Relaxed structures: Fm-3m BaF2(110) on F-43m YNiSb(100)

3 cells of BaF2(110) on 4 of YNiSb(100), with [001] along [001]; the film is strained by +2.5% and −3.3% in the plane and +0.3% along its normal. The learned potential PET-MAD placed the film on the substrate, for up to three pairs of terminations. DFT then relaxed up to 6 Å on each side of the interface, with the rest of the substrate held and the rest of the film rigid, and the same atoms of each slab alone.

The interface (27 Ba, 54 F, 28 Ni, 28 Sb and 28 Y atoms), relaxed in r2SCAN+rVV10:
165
Lattice="4.4633 4.4633 0 -8.9265 8.9265 0 0 0 56" pbc="T T F"
Ni -2.23 4.466 7.586
Ni -6.694 8.93 7.586
Sb -2.235 2.242 8.722
Sb -6.698 6.705 8.722
Sb -2.234 6.688 8.72
Sb -6.697 11.151 8.72
Y 0.083 4.466 8.768
Y 4.376 4.467 8.768
Y -4.38 8.93 8.768
Y -0.087 8.93 8.768
Ni 0 2.235 10.338
Ni -4.463 6.698 10.338
Ni 0 6.698 10.338
Ni -4.463 11.161 10.338
Y -2.234 2.239 11.9
Sb 0.006 4.463 11.902
Sb 4.453 4.464 11.903
Y -6.697 6.702 11.9
Y -2.232 6.688 11.9
Sb -4.457 8.926 11.902
Sb -0.01 8.928 11.903
Y -6.695 11.152 11.9
Ni -2.232 4.463 13.467
Ni 2.232 4.463 13.467
Ni -6.695 8.927 13.467
Ni -2.232 8.927 13.467
Y 0 0 15.045
Sb -2.232 2.232 15.045
Sb 2.232 2.232 15.045
Y -4.463 4.463 15.045
Y 0 4.463 15.045
Sb -6.695 6.695 15.045
Sb -2.232 6.695 15.045
Y -4.463 8.927 15.045
Ni 0 2.232 16.623
Ni -4.463 6.695 16.623
Ni 0 6.695 16.623
Ni -4.463 11.158 16.623
Sb 0 0 18.201
Y -2.232 2.232 18.201
Y 2.232 2.232 18.201
Sb -4.463 4.463 18.201
Sb 0 4.463 18.201
Y -6.695 6.695 18.201
Y -2.232 6.695 18.201
Sb -4.463 8.927 18.201
Ni -2.232 4.463 19.779
Ni 2.232 4.463 19.779
Ni -6.695 8.927 19.779
Ni -2.232 8.927 19.779
Y 0 0 21.357
Sb -2.232 2.232 21.357
Sb 2.232 2.232 21.357
Y -4.463 4.463 21.357
Y 0 4.463 21.357
Sb -6.695 6.695 21.357
Sb -2.232 6.695 21.357
Y -4.463 8.927 21.357
Ni 0 2.232 22.935
Ni -4.463 6.695 22.935
Ni 0 6.695 22.935
Ni -4.463 11.158 22.935
Sb 0.006 0.006 24.535
Y -2.211 2.227 24.53
Y 2.229 2.252 24.541
Y -6.694 6.698 24.482
Y -2.248 6.68 24.496
Sb -4.471 8.936 24.515
Sb -0.008 8.906 24.453
Sb 0.013 4.478 24.564
Ni -2.279 8.898 26.021
Ni -2.206 4.474 26.064
Ni -6.672 8.923 26.062
Ni 2.239 4.481 26.16
Y -0.002 8.831 27.491
Sb -2.178 11.079 27.572
Sb -2.194 2.255 27.727
Sb 2.27 2.284 27.747
Sb -2.322 6.695 27.676
Y -8.807 8.831 27.714
Y -4.497 8.915 27.743
Y -0.059 4.613 27.838
Ni 0.038 2.239 28.848
Ni -4.477 6.405 29.056
F -4.418 8.717 29.96
F -8.508 8.799 29.968
F -0.161 4.927 30.111
F -5.333 5.742 30.802
Ba -0.54 7.586 30.768
Ba 2.423 4.644 30.861
Ba -3.426 10.887 30.873
F 1.485 6.733 31.755
F -5.296 11.85 32.253
F -1.665 6.592 32.793
F -0.709 1.371 32.869
F 1.156 3.656 32.91
Ba -1.358 3.932 32.853
F -4.007 4.389 32.93
Ba -4.248 6.923 32.929
F -6.758 7.436 32.944
F -4.364 9.448 32.88
Ba -7.091 10.022 32.914
F -2.348 2.88 35.041
Ba 2.487 4.723 34.993
F -0.202 5.07 35.033
F -8.254 8.878 35.049
F -5.342 5.865 35.067
Ba -0.512 7.678 35.08
F -3.12 8.035 35.075
Ba -3.497 10.706 35.061
F -6.116 11.019 35.083
F -0.9 1.361 37.244
F 1.365 3.625 37.245
Ba -1.255 3.98 37.244
F -3.876 4.336 37.244
F -1.61 6.601 37.245
Ba -4.231 6.955 37.244
F -6.851 7.312 37.244
F -4.586 9.576 37.245
Ba -7.206 9.931 37.244
F -2.354 2.881 39.427
Ba 2.464 4.723 39.426
F -0.156 5.08 39.426
F -5.33 5.857 39.427
Ba -0.511 7.699 39.426
F -3.132 8.056 39.426
F -8.305 8.832 39.427
Ba -3.487 10.675 39.426
F -6.107 11.031 39.426
F -0.9 1.361 41.608
F 1.365 3.625 41.609
Ba -1.255 3.98 41.608
F -3.876 4.336 41.608
F -1.61 6.601 41.609
Ba -4.231 6.955 41.608
F -6.851 7.312 41.608
F -4.586 9.576 41.609
Ba -7.206 9.931 41.608
F -2.342 2.893 43.812
Ba 2.464 4.724 43.776
F -0.163 5.073 43.811
F -5.318 5.869 43.812
Ba -0.511 7.699 43.776
F -3.139 8.048 43.811
F -8.293 8.844 43.812
Ba -3.487 10.675 43.776
F -6.114 11.024 43.811
F -0.909 1.351 45.971
F 1.379 3.637 45.974
F -3.885 4.326 45.971
F -1.596 6.613 45.974
F -6.86 7.302 45.971
F -4.572 9.588 45.974
Ba -1.254 3.979 46.066
Ba -4.23 6.955 46.066
Ba -7.205 9.931 46.066
Ba 2.466 4.723 48.04
Ba -0.509 7.698 48.04
Ba -3.485 10.674 48.04
F -2.433 2.799 48.139
F -0.074 5.157 48.15
F -5.408 5.774 48.139
F -3.049 8.133 48.15
F -8.383 8.75 48.139
F -6.025 11.108 48.15

The strained slab of Fm-3m BaF2(110) alone (27 Ba and 54 F atoms), relaxed in r2SCAN+rVV10:
81
Lattice="4.4633 4.4633 0 -8.9265 8.9265 0 0 0 30.72" pbc="T T F"
F -2.421 2.824 6.646
F -0.063 5.183 6.634
F -5.397 5.8 6.644
F -3.039 8.158 6.634
F -8.372 8.776 6.646
F -6.013 11.134 6.638
Ba 2.478 4.749 6.747
Ba -0.5 7.723 6.745
Ba -3.474 10.7 6.747
Ba -1.244 4.004 8.718
Ba -4.219 6.98 8.717
Ba -7.194 9.957 8.72
F -0.896 1.377 8.816
F 1.389 3.663 8.814
F -3.873 4.353 8.815
F -1.587 6.637 8.813
F -6.847 7.328 8.816
F -4.561 9.612 8.814
F -2.331 2.918 10.977
Ba 2.475 4.749 11.014
F -0.153 5.098 10.979
F -5.307 5.893 10.978
Ba -0.5 7.724 11.013
F -3.128 8.073 10.979
F -8.283 8.867 10.978
Ba -3.475 10.699 11.014
F -6.105 11.047 10.978
F -0.889 1.385 13.18
F 1.376 3.65 13.181
Ba -1.244 4.004 13.18
F -3.865 4.361 13.18
F -1.599 6.625 13.181
Ba -4.22 6.98 13.18
F -6.84 7.337 13.18
F -4.575 9.601 13.181
Ba -7.195 9.955 13.18
F -2.343 2.906 15.363
Ba 2.475 4.748 15.362
F -0.145 5.105 15.362
F -5.319 5.882 15.363
Ba -0.5 7.724 15.362
F -3.121 8.08 15.362
F -8.294 8.857 15.363
Ba -3.476 10.699 15.362
F -6.096 11.056 15.362
F -0.889 1.385 17.544
F 1.376 3.65 17.545
Ba -1.244 4.004 17.544
F -3.865 4.361 17.544
F -1.599 6.625 17.545
Ba -4.22 6.98 17.544
F -6.84 7.337 17.544
F -4.575 9.601 17.545
Ba -7.195 9.955 17.544
F -2.331 2.918 19.749
Ba 2.475 4.749 19.712
F -0.152 5.097 19.748
F -5.307 5.893 19.749
Ba -0.5 7.724 19.712
F -3.128 8.073 19.748
F -8.282 8.869 19.749
Ba -3.476 10.7 19.712
F -6.103 11.048 19.748
F -0.898 1.376 21.907
F 1.39 3.662 21.91
F -3.874 4.351 21.907
F -1.585 6.638 21.91
F -6.849 7.327 21.907
F -4.561 9.613 21.91
Ba -1.244 4.004 22.003
Ba -4.219 6.98 22.003
Ba -7.194 9.955 22.003
Ba 2.477 4.747 23.977
Ba -0.498 7.723 23.977
Ba -3.474 10.698 23.977
F -2.422 2.824 24.075
F -0.063 5.182 24.086
F -5.397 5.799 24.075
F -3.038 8.158 24.086
F -8.373 8.775 24.075
F -6.014 11.133 24.086
